Relaxed point defects in GeIn2S2 (P-3m1)

Each is one defect in a periodic cell, named by the atoms that it adds and removes. Nearby atoms may have rearranged, and its site needn't be the most stable one. Unless it was free, the lattice is the bulk crystal's, which may come from another functional.

Ge in place of one S atom (Ge15In28S27, charge -1, atomic moments summing to 0.5 μB), relaxed in r2SCAN+rVV10:
70
Lattice="7.8279 6.7792 0 9.7849 -3.3896 0 3.914 0 -19.4273" pbc="T T T"
Ge 9.789 -1.134 -18.999
Ge 7.805 2.247 -19.002
Ge 11.727 2.272 -18.997
Ge 15.642 2.26 -19.045
Ge 13.694 -1.103 -18.935
Ge 19.537 2.252 -18.921
Ge 13.707 5.642 -18.92
In 9.839 -1.127 -16.383
In 7.8 2.211 -16.389
In 11.714 2.291 -16.383
In 15.649 2.26 -16.446
In 13.716 -1.136 -16.273
In 19.558 2.278 -16.254
In 13.695 5.641 -16.254
S 15.722 0.064 -15.259
S 9.722 3.322 -15.258
S 13.716 3.294 -15.257
S 17.51 3.413 -15.254
S 7.913 -0.025 -15.243
S 11.728 0.071 -15.243
Ge 3.912 -0.001 -15.045
S 5.848 -1.123 -12.262
S 9.772 -1.126 -12.269
S 13.682 -1.135 -12.258
S 7.808 2.263 -12.263
S 11.724 2.265 -12.266
S 15.637 2.265 -12.26
S 9.776 5.656 -12.264
In 3.898 0 -11.098
In 7.817 0.001 -11.128
In 11.723 0.004 -11.125
In 15.639 0.004 -11.12
In 9.768 3.387 -11.126
In 13.68 3.389 -11.122
In 17.595 3.392 -11.129
In 3.914 -0.001 -8.303
In 7.829 -0.003 -8.329
In 11.741 0.002 -8.326
In 5.868 3.39 -8.322
In 9.783 3.392 -8.326
In 13.702 3.391 -8.324
In 17.612 3.386 -8.332
S 11.735 -2.262 -7.178
S 5.875 1.128 -7.175
S 9.783 1.128 -7.18
S 13.696 1.128 -7.175
S 7.827 4.518 -7.179
S 11.742 4.512 -7.173
S 15.659 4.517 -7.18
S 3.891 0.04 -4.184
S 7.806 0.001 -4.185
S 11.726 0.012 -4.181
S 5.88 3.417 -4.18
S 9.761 3.431 -4.18
S 13.695 3.416 -4.176
S 17.596 3.409 -4.183
In 9.761 1.154 -3.062
In 7.824 -2.249 -3.008
In 1.928 1.143 -3.018
In 13.691 1.143 -3.05
In 5.861 1.151 -3.043
In 7.815 4.556 -2.999
In 11.73 4.551 -3.049
Ge 9.764 1.146 -0.451
Ge 7.848 -2.254 -0.39
Ge 1.929 1.131 -0.402
Ge 5.866 1.146 -0.428
Ge 13.704 1.138 -0.438
Ge 7.823 4.564 -0.38
Ge 11.738 4.551 -0.436

S in place of one In atom (Ge14In27S29, charge +1), loosely relaxed in r2SCAN+rVV10:
70
Lattice="7.8279 6.7792 0 9.7849 -3.3896 0 3.914 0 -19.4273" pbc="T T T"
Ge 9.803 -1.16 -19.002
Ge 13.707 -1.149 -19.038
Ge 7.837 2.244 -19.008
Ge 11.752 2.233 -19.009
Ge 15.664 2.227 -19.004
Ge 19.579 2.235 -19.03
Ge 13.706 5.621 -18.989
In 9.81 -1.163 -16.378
In 13.709 -1.166 -16.428
In 7.847 2.242 -16.387
In 11.754 2.232 -16.388
In 15.673 2.217 -16.382
In 19.587 2.243 -16.422
In 13.719 5.626 -16.361
S 15.651 -0.053 -15.26
S 3.916 -0.022 -15.281
S 7.86 -0.017 -15.272
S 11.774 -0.035 -15.262
S 13.715 3.348 -15.274
S 17.635 3.346 -15.257
S 9.801 3.386 -15.266
S 5.879 -1.136 -12.402
S 9.763 -1.116 -12.334
S 15.598 2.136 -12.304
S 7.888 2.346 -12.279
S 11.728 2.289 -12.333
S 13.566 -1.419 -12.119
S 9.977 5.935 -12.107
In 7.712 -0.021 -11.279
In 13.691 3.505 -11.26
In 11.651 0.042 -11.17
In 17.492 3.42 -11.204
In 15.683 -0.085 -11.094
In 9.874 3.423 -11.105
S 3.173 0.441 -10.828
In 7.832 -0.039 -8.486
In 13.736 3.424 -8.467
In 11.756 0.054 -8.39
In 17.578 3.378 -8.408
In 5.818 3.386 -8.317
In 9.743 3.421 -8.332
S 9.752 1.128 -7.277
S 13.687 1.168 -7.222
S 7.799 4.54 -7.212
S 15.645 4.531 -7.237
S 11.591 -2.172 -7.141
S 6.022 1.176 -7.114
S 11.755 4.376 -7.139
In 3.903 0.014 -6.786
S 3.916 -0.001 -4.162
S 7.835 -0.011 -4.219
S 11.753 0.005 -4.214
S 5.883 3.397 -4.203
S 9.782 3.394 -4.217
S 13.703 3.381 -4.214
S 17.607 3.385 -4.207
In 7.816 -2.267 -3.068
In 9.786 1.127 -3.081
In 13.709 1.119 -3.063
In 7.842 4.527 -3.052
In 11.668 -2.22 -3.043
In 5.955 1.167 -3.044
In 11.745 4.423 -3.036
Ge 7.842 -2.269 -0.458
Ge 9.801 1.129 -0.462
Ge 13.711 1.123 -0.452
Ge 1.98 1.113 -0.432
Ge 5.881 1.116 -0.429
Ge 7.848 4.509 -0.441
Ge 11.757 4.513 -0.419

S in place of one In atom (Ge14In27S29, charge -1), loosely relaxed in r2SCAN+rVV10:
70
Lattice="7.8279 6.7792 0 9.7849 -3.3896 0 3.914 0 -19.4273" pbc="T T T"
Ge 13.481 -1.02 -19.166
Ge 9.711 -1.105 -19.067
Ge 11.687 2.336 -19.075
Ge 7.754 2.312 -18.904
Ge 15.627 2.282 -18.917
Ge 19.534 2.313 -18.924
Ge 13.614 5.684 -18.872
S 13.306 -1.291 -16.895
In 9.775 -1.207 -16.474
In 11.884 2.331 -16.488
In 15.753 2.081 -16.285
In 7.807 2.28 -16.272
In 9.982 5.71 -16.27
In 13.678 5.65 -16.219
S 12.004 -0.153 -15.737
S 7.928 -0.045 -15.253
S 9.909 3.286 -15.321
S 13.811 3.297 -15.252
S 17.7 3.396 -15.276
S 15.889 0.036 -15.004
S 11.83 6.425 -14.865
S 9.831 -1.141 -12.261
S 13.692 -1.136 -12.303
S 7.871 2.204 -12.25
S 11.765 2.226 -12.269
S 15.673 2.269 -12.265
S 9.765 5.605 -12.25
S 5.938 -1.151 -12.229
In 3.925 -0.021 -11.196
In 15.673 -0.025 -11.197
In 7.886 -0.034 -11.079
In 11.776 -0.021 -11.096
In 9.809 3.346 -11.115
In 13.716 3.363 -11.113
In 17.624 3.376 -11.112
In 3.924 -0.011 -8.391
In 5.879 3.376 -8.389
In 7.852 -0.018 -8.293
In 11.758 -0.018 -8.306
In 9.804 3.369 -8.32
In 13.704 3.376 -8.32
In 17.619 3.378 -8.32
S 11.767 -2.291 -7.189
S 5.867 1.121 -7.211
S 13.728 1.108 -7.186
S 7.827 4.49 -7.202
S 11.752 4.527 -7.191
S 15.661 4.494 -7.155
S 9.81 1.115 -7.148
S 11.721 0.007 -4.156
S 7.762 0.057 -4.192
S 5.824 3.447 -4.18
S 9.725 3.449 -4.226
S 13.571 3.405 -4.224
S 17.587 3.447 -4.217
S 3.823 0.047 -4.111
In 7.736 -2.256 -3.161
In 9.753 1.184 -3.103
In 7.787 4.582 -3.057
In 5.807 1.188 -3.032
In 13.66 1.174 -3.01
In 11.655 4.542 -3.006
In 11.655 -2.223 -2.938
Ge 7.7 -2.266 -0.563
Ge 9.765 1.268 -0.493
Ge 5.786 1.198 -0.419
Ge 13.673 1.187 -0.388
Ge 7.775 4.629 -0.442
Ge 11.634 4.563 -0.384
Ge 1.86 1.198 -0.302

S in place of one In atom (Ge14In27S29, charge -3), loosely relaxed in r2SCAN+rVV10:
70
Lattice="7.8279 6.7792 0 9.7849 -3.3896 0 3.914 0 -19.4273" pbc="T T T"
Ge 13.552 -1.057 -19.133
Ge 15.631 2.23 -18.964
Ge 19.563 2.303 -18.972
Ge 9.767 -1.127 -18.947
Ge 7.804 2.266 -18.887
Ge 11.734 2.266 -18.947
Ge 13.646 5.629 -18.914
S 12.98 -0.716 -17.034
In 10.192 -1.121 -16.33
In 11.947 1.888 -16.317
In 15.766 2.057 -16.326
In 13.656 5.595 -16.278
In 9.972 5.668 -16.326
In 7.854 2.226 -16.229
S 7.888 -0.133 -15.387
S 9.935 3.348 -15.414
S 13.815 3.249 -15.293
S 17.72 3.366 -15.331
S 3.996 -0.164 -15.074
S 15.867 -0.002 -15.045
S 11.243 0.266 -14.606
S 13.719 -1.148 -12.384
S 5.911 -1.139 -12.284
S 7.884 2.209 -12.279
S 15.651 2.266 -12.267
S 9.736 5.631 -12.278
S 9.737 -1.221 -12.222
S 11.781 2.345 -12.229
In 3.911 -0.01 -11.25
In 11.748 -0.006 -11.307
In 15.67 -0.039 -11.244
In 7.836 -0.026 -11.102
In 17.591 3.331 -11.069
In 9.786 3.392 -11.123
In 13.739 3.419 -11.09
In 11.758 -0.012 -8.483
In 3.922 -0.004 -8.441
In 5.883 3.374 -8.431
In 7.842 -0.014 -8.317
In 9.787 3.385 -8.334
In 13.719 3.397 -8.312
In 17.613 3.359 -8.291
S 11.775 -2.251 -7.256
S 13.704 1.092 -7.261
S 5.856 1.125 -7.238
S 9.838 1.104 -7.227
S 7.809 4.471 -7.179
S 11.744 4.545 -7.215
S 15.669 4.514 -7.14
S 9.766 3.467 -4.251
S 11.727 -0.002 -4.181
S 7.775 0.051 -4.229
S 5.836 3.414 -4.192
S 13.603 3.39 -4.235
S 17.603 3.425 -4.202
S 3.859 0.037 -4.121
In 7.753 -2.25 -3.136
In 9.759 1.198 -3.121
In 5.839 1.165 -2.988
In 13.671 1.15 -3.005
In 7.801 4.546 -3.034
In 11.698 4.539 -2.971
In 11.688 -2.231 -2.925
Ge 7.735 -2.252 -0.551
Ge 9.761 1.219 -0.535
Ge 13.699 1.141 -0.385
Ge 5.848 1.155 -0.375
Ge 7.799 4.537 -0.416
Ge 1.91 1.159 -0.295
Ge 11.715 4.537 -0.34

S in place of one In atom (Ge14In27S29, charge -2, atomic moments summing to 0.6 μB), loosely relaxed in r2SCAN+rVV10:
70
Lattice="7.8279 6.7792 0 9.7849 -3.3896 0 3.914 0 -19.4273" pbc="T T T"
Ge 13.737 -1.014 -19.152
Ge 7.857 2.273 -18.965
Ge 11.771 2.26 -18.967
Ge 15.658 2.263 -19.016
Ge 9.821 -1.102 -18.91
Ge 19.594 2.294 -18.937
Ge 13.689 5.658 -18.92
S 13.502 -0.618 -16.995
In 15.634 2.097 -16.4
In 9.853 -1.124 -16.262
In 11.803 1.982 -16.33
In 7.801 2.203 -16.338
In 13.556 5.613 -16.289
In 9.878 5.666 -16.294
S 9.791 3.338 -15.355
S 7.744 -0.082 -15.285
S 15.651 -0.1 -15.269
S 13.718 3.268 -15.297
S 17.585 3.32 -15.31
S 3.906 -0.18 -15.05
S 11.352 0.12 -14.818
S 5.883 -1.164 -12.276
S 13.689 -1.148 -12.309
S 7.818 2.221 -12.273
S 15.633 2.222 -12.275
S 9.73 5.612 -12.276
S 9.737 -1.202 -12.228
S 11.733 2.277 -12.248
In 3.892 -0.032 -11.214
In 11.722 -0.024 -11.2
In 15.636 -0.043 -11.151
In 7.809 -0.031 -11.111
In 17.575 3.325 -11.099
In 9.756 3.366 -11.127
In 13.698 3.371 -11.119
In 3.92 -0.025 -8.404
In 11.754 -0.026 -8.391
In 5.874 3.362 -8.351
In 7.836 -0.026 -8.318
In 9.785 3.368 -8.331
In 13.716 3.375 -8.328
In 17.61 3.353 -8.311
S 11.763 -2.284 -7.222
S 5.858 1.097 -7.205
S 9.812 1.099 -7.196
S 13.698 1.1 -7.205
S 7.822 4.476 -7.171
S 11.749 4.511 -7.208
S 15.663 4.496 -7.158
S 3.917 0.042 -4.182
S 7.819 0.038 -4.227
S 11.774 0.031 -4.204
S 5.887 3.42 -4.186
S 13.68 3.434 -4.173
S 17.609 3.431 -4.175
S 9.808 3.509 -4.24
In 9.791 1.223 -3.167
In 7.818 -2.214 -3.035
In 1.961 1.165 -3.022
In 5.878 1.159 -3.024
In 13.719 1.164 -3.023
In 7.837 4.554 -3.016
In 11.746 4.578 -2.978
Ge 9.8 1.249 -0.586
Ge 7.841 -2.221 -0.421
Ge 2.004 1.143 -0.41
Ge 5.901 1.154 -0.409
Ge 13.735 1.169 -0.409
Ge 7.839 4.547 -0.396
Ge 11.77 4.576 -0.348

S in place of one Ge atom (Ge13In28S29, charge +2), relaxed in r2SCAN+rVV10:
70
Lattice="7.8279 6.7792 0 9.7849 -3.3896 0 3.914 0 -19.4273" pbc="T T T"
S 13.692 -1.145 -18.973
Ge 11.678 2.212 -18.956
Ge 15.652 2.247 -18.955
Ge 19.619 2.225 -18.955
Ge 7.807 2.311 -18.96
Ge 13.699 5.631 -18.961
Ge 9.792 -1.135 -18.946
In 9.763 -1.169 -16.329
In 7.871 2.225 -16.346
In 19.529 2.222 -16.34
In 11.74 2.295 -16.342
In 15.649 2.29 -16.34
In 13.74 5.631 -16.346
In 13.701 -1.144 -16.212
S 3.912 -0.026 -15.29
S 11.74 -0.006 -15.28
S 15.668 -0.011 -15.291
S 7.839 -0.014 -15.209
S 9.783 3.375 -15.199
S 13.694 3.387 -15.213
S 17.61 3.366 -15.203
S 5.862 -1.124 -12.27
S 9.783 -1.122 -12.276
S 13.694 -1.128 -12.268
S 7.818 2.271 -12.267
S 11.733 2.255 -12.272
S 15.647 2.262 -12.266
S 9.786 5.653 -12.273
In 3.908 0.001 -11.107
In 7.823 0.003 -11.122
In 11.737 -0.003 -11.111
In 15.647 0.002 -11.107
In 9.782 3.391 -11.116
In 13.686 3.391 -11.117
In 17.61 3.392 -11.126
In 3.92 -0.004 -8.312
In 7.831 -0.004 -8.326
In 11.749 -0.004 -8.316
In 5.872 3.385 -8.311
In 9.79 3.388 -8.318
In 13.704 3.387 -8.32
In 17.618 3.382 -8.33
S 11.742 -2.269 -7.171
S 5.878 1.12 -7.163
S 9.787 1.122 -7.173
S 13.701 1.128 -7.162
S 7.833 4.513 -7.167
S 11.748 4.511 -7.162
S 15.665 4.514 -7.175
S 3.877 0.018 -4.167
S 7.805 0.015 -4.207
S 11.741 0.019 -4.209
S 5.865 3.395 -4.199
S 9.789 3.372 -4.162
S 13.714 3.42 -4.179
S 17.606 3.378 -4.218
In 7.856 -2.238 -3.122
In 11.695 -2.234 -3.122
In 5.85 1.142 -3.084
In 9.773 1.097 -3.108
In 13.703 1.145 -3.1
In 7.82 4.511 -3.088
In 11.741 4.526 -3.084
Ge 7.826 -2.276 -0.453
Ge 1.974 1.133 -0.457
Ge 5.811 1.121 -0.461
Ge 13.71 1.187 -0.475
Ge 7.865 4.489 -0.465
Ge 11.762 4.524 -0.464
Ge 9.764 1.165 -0.446

S in place of one Ge atom (Ge13In28S29, charge -2), loosely relaxed in r2SCAN+rVV10:
70
Lattice="7.8279 6.7792 0 9.7849 -3.3896 0 3.914 0 -19.4273" pbc="T T T"
Ge 9.987 -1.177 -19.207
Ge 11.816 2.197 -19.153
Ge 19.627 2.482 -19.173
Ge 15.508 2.108 -19.143
Ge 7.872 2.356 -18.973
Ge 13.787 5.562 -18.991
S 14.011 -1.58 -18.121
In 9.957 -1.198 -16.573
In 11.896 2.202 -16.525
In 15.757 2.196 -16.521
In 9.915 5.639 -16.541
In 7.999 2.254 -16.372
In 13.806 5.58 -16.373
In 14.012 -1.262 -15.697
S 17.718 3.35 -15.353
S 7.996 -0.053 -15.33
S 11.862 -0.057 -15.268
S 13.826 3.289 -15.271
S 9.98 3.37 -15.303
S 4.012 -0.261 -15.037
S 15.976 0.077 -15.04
S 9.759 -1.152 -12.262
S 13.695 -1.141 -12.291
S 11.73 2.254 -12.262
S 9.739 5.622 -12.263
S 5.887 -1.16 -12.231
S 7.836 2.206 -12.235
S 15.641 2.256 -12.243
In 3.891 -0.032 -11.161
In 7.827 -0.037 -11.057
In 11.719 -0.015 -11.138
In 15.663 -0.02 -11.135
In 9.776 3.368 -11.1
In 13.683 3.358 -11.084
In 17.595 3.38 -11.096
In 3.854 0.015 -8.365
In 7.787 -0.01 -8.26
In 11.697 -0.018 -8.333
In 5.818 3.378 -8.339
In 9.745 3.388 -8.301
In 13.649 3.379 -8.289
In 17.575 3.388 -8.302
S 11.705 -2.266 -7.171
S 5.799 1.124 -7.191
S 9.763 1.125 -7.166
S 13.651 1.101 -7.187
S 7.767 4.505 -7.193
S 15.613 4.495 -7.154
S 11.696 4.55 -7.197
S 7.644 0.137 -4.353
S 13.399 3.368 -4.408
S 9.655 3.599 -4.359
S 5.77 3.495 -4.187
S 17.474 3.522 -4.174
S 11.585 0.055 -4.144
S 3.639 0.165 -3.947
In 7.468 -2.188 -3.172
In 5.768 1.213 -3.067
In 13.558 1.209 -3.074
In 9.576 1.363 -3.105
In 7.748 4.645 -3.064
In 11.6 4.568 -3.074
In 11.38 -2.064 -2.784
Ge 8.257 -1.949 -0.67
Ge 9.661 0.716 -0.554
Ge 5.843 1.162 -0.452
Ge 13.737 1.235 -0.447
Ge 11.84 4.438 -0.446
Ge 7.84 4.541 -0.43
Ge 1.965 1.141 -0.133

S in place of one Ge atom (Ge13In28S29, charge +1, atomic moments summing to 0.6 μB), loosely relaxed in r2SCAN+rVV10:
70
Lattice="7.8279 6.7792 0 9.7849 -3.3896 0 3.914 0 -19.4273" pbc="T T T"
S 13.699 -1.142 -19.108
Ge 11.695 2.214 -18.962
Ge 15.647 2.234 -18.968
Ge 7.793 2.302 -18.967
Ge 19.62 2.263 -18.953
Ge 13.707 5.65 -18.969
Ge 9.819 -1.127 -18.947
In 9.79 -1.144 -16.321
In 7.811 2.243 -16.343
In 11.734 2.233 -16.336
In 15.648 2.233 -16.346
In 19.574 2.243 -16.326
In 13.696 5.637 -16.345
In 13.659 -1.191 -16.228
S 7.823 -0.019 -15.232
S 11.693 0.011 -15.158
S 15.664 -0.009 -15.208
S 9.771 3.364 -15.239
S 13.695 3.368 -15.247
S 17.605 3.364 -15.234
S 3.917 -0.101 -15.148
S 5.866 -1.13 -12.254
S 9.777 -1.13 -12.261
S 13.69 -1.131 -12.257
S 7.82 2.26 -12.255
S 11.734 2.261 -12.258
S 15.644 2.264 -12.259
S 9.772 5.648 -12.258
In 3.904 -0.006 -11.113
In 7.823 -0.003 -11.111
In 11.732 -0.002 -11.114
In 15.647 0.001 -11.112
In 9.778 3.386 -11.11
In 13.688 3.388 -11.107
In 17.601 3.388 -11.114
In 3.921 -0.005 -8.321
In 7.832 -0.002 -8.319
In 11.748 -0.002 -8.32
In 5.875 3.386 -8.32
In 9.788 3.386 -8.317
In 13.705 3.388 -8.316
In 17.616 3.38 -8.322
S 11.746 -2.267 -7.176
S 5.874 1.124 -7.171
S 9.79 1.122 -7.17
S 13.705 1.125 -7.171
S 7.831 4.511 -7.169
S 11.746 4.513 -7.172
S 15.665 4.515 -7.171
S 3.912 0.008 -4.2
S 7.807 0.035 -4.219
S 11.762 0.031 -4.21
S 5.874 3.403 -4.192
S 9.795 3.422 -4.2
S 13.7 3.417 -4.198
S 17.607 3.378 -4.221
In 7.848 -2.229 -3.143
In 11.723 -2.243 -3.146
In 5.852 1.148 -3.067
In 9.783 1.141 -3.139
In 13.717 1.158 -3.074
In 7.831 4.517 -3.06
In 11.747 4.535 -3.059
Ge 7.818 -2.267 -0.505
Ge 1.983 1.124 -0.512
Ge 9.764 1.184 -0.508
Ge 13.722 1.186 -0.451
Ge 5.816 1.133 -0.446
Ge 7.86 4.501 -0.435
Ge 11.776 4.519 -0.433

S in place of one Ge atom (Ge13In28S29, charge -1, atomic moments summing to 0.6 μB), loosely relaxed in r2SCAN+rVV10:
70
Lattice="7.8279 6.7792 0 9.7849 -3.3896 0 3.914 0 -19.4273" pbc="T T T"
Ge 15.484 2.046 -19.15
Ge 9.894 -1.156 -19.109
Ge 11.767 2.22 -19.129
Ge 19.637 2.515 -19.147
Ge 7.871 2.385 -18.961
Ge 13.784 5.586 -18.986
S 13.98 -1.49 -18.197
In 9.903 -1.215 -16.492
In 15.708 2.145 -16.522
In 11.882 2.189 -16.509
In 9.891 5.63 -16.519
In 7.968 2.242 -16.36
In 13.791 5.553 -16.366
In 13.962 -1.303 -15.716
S 17.666 3.304 -15.362
S 7.955 -0.057 -15.305
S 11.831 -0.068 -15.273
S 13.811 3.268 -15.271
S 9.962 3.361 -15.322
S 15.921 0.04 -15.054
S 3.993 -0.287 -15.048
S 9.76 -1.151 -12.272
S 13.69 -1.148 -12.29
S 11.725 2.249 -12.268
S 15.637 2.252 -12.253
S 9.744 5.622 -12.263
S 5.879 -1.154 -12.238
S 7.831 2.221 -12.235
In 3.888 -0.034 -11.145
In 7.826 -0.032 -11.073
In 11.717 -0.018 -11.142
In 15.653 -0.017 -11.127
In 9.778 3.369 -11.097
In 13.679 3.361 -11.097
In 17.591 3.377 -11.108
In 3.872 0.013 -8.351
In 7.794 -0.008 -8.277
In 11.714 -0.016 -8.338
In 5.828 3.383 -8.33
In 9.758 3.39 -8.3
In 13.666 3.387 -8.303
In 17.584 3.388 -8.315
S 11.714 -2.265 -7.177
S 5.816 1.127 -7.183
S 9.772 1.121 -7.175
S 13.66 1.114 -7.183
S 7.782 4.51 -7.188
S 11.714 4.544 -7.187
S 15.628 4.501 -7.158
S 9.698 3.587 -4.355
S 7.662 0.128 -4.336
S 13.522 3.434 -4.318
S 11.637 0.057 -4.158
S 5.809 3.485 -4.199
S 17.529 3.513 -4.179
S 3.676 0.155 -3.97
In 7.632 -2.154 -3.182
In 9.624 1.34 -3.164
In 5.782 1.218 -3.061
In 13.611 1.209 -3.091
In 7.781 4.623 -3.071
In 11.629 4.573 -3.07
In 11.46 -2.077 -2.82
Ge 8.131 -1.881 -0.598
Ge 9.577 0.743 -0.61
Ge 13.745 1.255 -0.471
Ge 11.8 4.395 -0.452
Ge 5.81 1.16 -0.446
Ge 7.841 4.561 -0.441
Ge 1.97 1.166 -0.158

One interstitial Ge atom (Ge33In64S64, charge +2), relaxed in r2SCAN+rVV10:
161
Lattice="15.6559 0 0 7.8279 13.5584 0 0 0 19.4273" pbc="T T T"
Ge 3.912 2.26 0.333
Ge 15.643 2.261 0.324
Ge 9.778 12.417 0.325
Ge 7.823 2.263 0.43
Ge 11.728 2.261 0.424
Ge 5.87 5.648 0.428
Ge 9.777 5.645 0.432
Ge 13.686 5.65 0.426
Ge 17.606 5.632 0.416
Ge 7.822 9.029 0.424
Ge 11.733 9.03 0.428
Ge 15.644 9.034 0.445
Ge 19.571 9.034 0.447
Ge 13.68 12.432 0.417
Ge 17.605 12.436 0.447
Ge 21.539 12.436 0.415
In 3.96 2.285 2.928
In 15.596 2.298 2.916
In 9.791 12.355 2.917
In 11.73 2.256 3.045
In 5.867 5.646 3.05
In 13.687 5.648 3.048
In 17.607 5.709 3.045
In 7.82 9.028 3.045
In 11.737 9.027 3.049
In 13.749 12.391 3.045
In 21.462 12.39 3.045
In 7.825 2.256 3.051
In 9.777 5.643 3.05
In 15.652 9.036 3.068
In 19.56 9.036 3.069
In 17.604 12.419 3.07
S 0.065 0.037 4.128
S 3.857 0.024 4.126
S 1.95 3.325 4.128
S 7.819 -0.001 4.207
S 11.741 0 4.204
S 5.847 3.375 4.179
S 9.78 3.382 4.189
S 13.71 3.375 4.174
S 3.909 6.771 4.206
S 7.819 6.776 4.188
S 11.737 6.775 4.189
S 15.647 6.77 4.204
S 5.873 10.167 4.206
S 9.778 10.184 4.175
S 13.687 10.164 4.206
S 17.607 10.164 4.208
Ge 1.911 1.105 5.69
S 7.84 2.259 7.167
S 11.762 2.258 7.165
S 5.883 5.65 7.163
S 17.633 5.628 7.204
S 9.804 5.651 7.162
S 13.726 5.652 7.162
S 7.844 9.044 7.166
S 11.763 9.05 7.164
S 15.674 9.041 7.188
S 19.59 9.042 7.186
S 13.697 12.443 7.203
S 17.632 12.433 7.186
S 21.565 12.442 7.208
S 3.876 2.23 7.258
S 15.731 2.22 7.277
S 9.793 12.503 7.273
In 7.852 0.004 8.336
In 11.755 0.005 8.338
In 5.938 3.423 8.337
In 9.802 3.396 8.314
In 13.655 3.43 8.34
In 3.938 6.787 8.335
In 7.849 6.777 8.313
In 11.76 6.781 8.31
In 15.675 6.786 8.337
In 9.802 10.103 8.338
In 5.889 10.166 8.338
In 13.721 10.17 8.337
In 17.634 10.174 8.339
In 17.641 3.456 8.478
In 11.818 13.537 8.475
In 23.436 13.523 8.504
In 7.853 -0.001 11.131
In 11.748 0 11.132
In 5.877 3.386 11.144
In 9.802 3.385 11.11
In 13.731 3.385 11.149
In 3.933 6.791 11.13
In 7.84 6.783 11.109
In 11.766 6.785 11.107
In 15.674 6.792 11.132
In 5.881 10.162 11.132
In 9.804 10.188 11.147
In 13.727 10.165 11.131
In 17.632 10.171 11.132
In 1.977 3.406 11.253
In 7.832 13.552 11.278
In 11.771 13.555 11.25
S 7.846 4.523 12.248
S 11.76 4.523 12.246
S 9.804 7.913 12.243
S 5.916 1.144 12.308
S 9.801 1.139 12.273
S 13.683 1.147 12.317
S 3.956 4.542 12.31
S 15.652 4.543 12.309
S 5.894 7.907 12.273
S 13.712 7.909 12.271
S 17.632 7.912 12.275
S 7.84 11.265 12.317
S 11.767 11.272 12.307
S 15.675 11.302 12.275
S 19.59 11.303 12.274
S 1.978 1.135 12.353
S 5.876 3.394 15.235
S 9.786 3.391 15.233
S 13.696 3.397 15.235
S 17.615 3.407 15.216
S 7.828 6.783 15.235
S 11.745 6.782 15.232
S 15.662 6.799 15.23
S 19.568 6.796 15.23
S 9.788 10.166 15.235
S 13.717 10.168 15.228
S 21.512 10.169 15.231
S 19.56 13.55 15.232
S 11.757 13.555 15.216
S 15.667 13.552 15.229
S 23.476 13.556 15.215
S 17.618 10.173 15.264
In 1.962 1.135 16.31
In 5.886 1.128 16.345
In 13.688 1.129 16.341
In 3.918 4.537 16.344
In 15.657 4.54 16.341
In 7.819 11.293 16.34
In 11.757 11.293 16.341
In 9.785 1.134 16.366
In 7.834 4.526 16.364
In 11.738 4.527 16.366
In 5.872 7.913 16.366
In 9.788 7.906 16.366
In 13.701 7.913 16.365
In 17.617 7.911 16.384
In 15.657 11.305 16.382
In 19.575 11.305 16.389
Ge 1.952 1.127 18.924
Ge 5.889 1.126 18.962
Ge 9.776 1.13 18.987
Ge 13.67 1.129 18.958
Ge 3.919 4.54 18.96
Ge 7.826 4.521 18.985
Ge 11.733 4.52 18.986
Ge 15.641 4.542 18.957
Ge 5.865 7.907 18.987
Ge 9.78 7.902 18.987
Ge 13.695 7.91 18.987
Ge 17.609 7.912 19.011
Ge 7.811 11.276 18.956
Ge 11.752 11.277 18.958
Ge 15.655 11.297 19.009
Ge 19.564 11.299 19.017
